Relaxed structures: P63/mmc Zn(0001) on R-3m NaRhO2(0001)

8 cells of Zn(0001) on 6 of NaRhO2(0001), with [11-20] along [1-100]; the film is strained by +2.5% and +2.5% in the plane and −5.5% along its normal. The learned potential PET-MAD placed the film on the substrate, for up to three pairs of terminations. DFT then relaxed up to 6 Å on each side of the interface, with the rest of the substrate held and the rest of the film rigid, and the same atoms of each slab alone.

The interface (Na24O48Rh24Zn40), relaxed in r2SCAN+rVV10:
136
Lattice="-4.6662 -2.694 0 4.6662 -8.0821 0 0 0 44.8" pbc="T T F"
Na -0.025 -7.202 6.636
Na -1.58 -4.508 6.636
Na -3.136 -1.814 6.636
O 1.544 -8.089 7.919
O -0.011 -5.395 7.919
O -1.567 -2.701 7.919
O -1.545 -8.077 7.972
O -3.101 -5.383 7.972
O -4.656 -2.689 7.972
Rh 1.564 -6.28 8.945
Rh 0.008 -3.586 8.945
Rh -1.547 -0.892 8.945
Rh -0.007 -8.983 8.993
Rh -1.562 -6.289 8.993
Rh -3.118 -3.595 8.993
O 0.014 -7.175 10.014
O 3.095 -7.192 10
O -1.541 -4.481 10.014
O 1.54 -4.498 10
O -3.097 -1.787 10.014
O -0.015 -1.804 10
Na -1.553 -8.082 11.483
Na 1.558 -8.084 11.489
Na -3.108 -5.388 11.483
Na 0.002 -5.39 11.489
Na -4.664 -2.694 11.483
Na -1.553 -2.696 11.489
O 0 -8.98 12.974
O -1.555 -6.286 12.974
O 1.555 -6.286 12.974
O -3.111 -3.592 12.974
O 0 -3.592 12.974
O -1.555 -0.898 12.974
Rh 0 -7.184 14.002
Rh 3.111 -7.184 14.002
Rh -1.555 -4.49 14.002
Rh 1.555 -4.49 14.002
Rh -3.111 -1.796 14.002
Rh 0 -1.796 14.002
O 1.555 -8.082 15.031
O 0 -5.388 15.031
O 3.111 -5.388 15.031
O -1.555 -2.694 15.031
O 1.555 -2.694 15.031
O 0 0 15.031
Na 0 -8.98 16.529
Na -1.555 -6.286 16.529
Na 1.555 -6.286 16.529
Na -3.111 -3.592 16.529
Na 0 -3.592 16.529
Na -1.555 -0.898 16.529
O 0 -7.184 18.026
O 3.111 -7.184 18.026
O -1.555 -4.49 18.026
O 1.555 -4.49 18.026
O -3.111 -1.796 18.026
O 0 -1.796 18.026
Rh 1.555 -8.082 19.055
Rh 0 -5.388 19.055
Rh 3.111 -5.388 19.055
Rh -1.555 -2.694 19.055
Rh 1.555 -2.694 19.055
Rh 0 0 19.055
O 0 -8.98 20.083
O -1.555 -6.286 20.083
O 1.555 -6.286 20.083
O -3.111 -3.592 20.083
O 0 -3.592 20.083
O -1.555 -0.898 20.083
Na 0 -7.184 21.584
Na 3.111 -7.184 21.585
Na -1.555 -4.49 21.583
Na 1.555 -4.49 21.585
Na -3.11 -1.796 21.583
Na 0.001 -1.797 21.585
O -1.545 -8.075 23.091
O 1.544 -8.088 23.083
O -3.1 -5.382 23.091
O -0.01 -5.394 23.084
O -4.655 -2.688 23.09
O -1.566 -2.701 23.083
Rh -0.006 -8.984 24.122
Rh -1.561 -6.289 24.123
Rh 1.561 -6.283 24.094
Rh -3.117 -3.596 24.122
Rh 0.006 -3.588 24.094
Rh -1.55 -0.895 24.093
O 0.012 -7.178 25.108
O 3.101 -7.19 25.068
O -1.544 -4.483 25.108
O 1.547 -4.495 25.07
O -3.1 -1.789 25.106
O -0.01 -1.801 25.068
Na 1.565 -8.083 26.507
Na 0.015 -5.379 26.503
Na -1.55 -2.686 26.506
Zn -0.345 -0.22 29.143
Zn -0.355 -8.302 29.211
Zn -2.682 -4.269 29.208
Zn 1.995 -4.257 29.171
Zn 1.995 -6.931 29.296
Zn -0.32 -2.919 29.293
Zn -2.685 -1.57 29.285
Zn -0.357 -5.616 29.37
Zn 0.426 -9.648 31.524
Zn 2.771 -8.298 31.532
Zn -1.917 -5.6 31.545
Zn 2.768 -5.598 31.533
Zn -1.907 -2.906 31.537
Zn 0.428 -1.55 31.524
Zn 0.434 -6.961 31.553
Zn 0.436 -4.25 31.552
Zn -0.346 -8.3 33.743
Zn 1.987 -6.953 33.743
Zn -0.346 -5.606 33.743
Zn -2.679 -4.258 33.743
Zn 1.987 -4.258 33.743
Zn -0.346 -2.911 33.743
Zn -2.679 -1.565 33.743
Zn -0.346 -0.218 33.743
Zn 0.433 -9.646 35.953
Zn 2.766 -8.299 35.953
Zn 0.433 -6.952 35.953
Zn -1.9 -5.605 35.953
Zn 2.766 -5.605 35.953
Zn 0.433 -4.258 35.953
Zn -1.9 -2.911 35.953
Zn 0.433 -1.564 35.953
Zn -0.347 -8.294 38.251
Zn 1.986 -6.947 38.251
Zn -0.347 -5.6 38.251
Zn -2.68 -4.253 38.251
Zn 1.986 -4.253 38.251
Zn -0.347 -2.906 38.251
Zn -2.68 -1.559 38.251
Zn -0.347 -0.212 38.251

The strained slab of P63/mmc Zn(0001) alone (Zn40), relaxed in r2SCAN+rVV10:
40
Lattice="-4.6662 -2.694 0 4.6662 -8.0821 0 0 0 22.4" pbc="T T F"
Zn -0.347 -8.294 6.692
Zn 1.986 -6.947 6.692
Zn -0.347 -5.6 6.692
Zn -2.68 -4.253 6.692
Zn 1.986 -4.253 6.692
Zn -0.347 -2.906 6.692
Zn -2.68 -1.559 6.692
Zn -0.347 -0.212 6.692
Zn 0.433 -9.646 8.991
Zn 2.766 -8.299 8.991
Zn 0.433 -6.952 8.991
Zn -1.9 -5.605 8.991
Zn 2.766 -5.605 8.991
Zn 0.433 -4.258 8.991
Zn -1.9 -2.911 8.991
Zn 0.433 -1.564 8.991
Zn -0.346 -8.3 11.2
Zn 1.987 -6.953 11.2
Zn -0.346 -5.606 11.2
Zn -2.679 -4.259 11.2
Zn 1.987 -4.259 11.2
Zn -0.346 -2.912 11.2
Zn -2.679 -1.565 11.2
Zn -0.346 -0.218 11.2
Zn 0.433 -9.647 13.41
Zn 2.766 -8.3 13.41
Zn 0.433 -6.953 13.41
Zn -1.9 -5.606 13.41
Zn 2.766 -5.606 13.41
Zn 0.433 -4.259 13.41
Zn -1.9 -2.912 13.41
Zn 0.433 -1.565 13.41
Zn -0.347 -8.295 15.707
Zn 1.986 -6.948 15.707
Zn -0.347 -5.601 15.707
Zn -2.68 -4.254 15.707
Zn 1.986 -4.254 15.707
Zn -0.347 -2.907 15.707
Zn -2.68 -1.56 15.707
Zn -0.347 -0.213 15.707
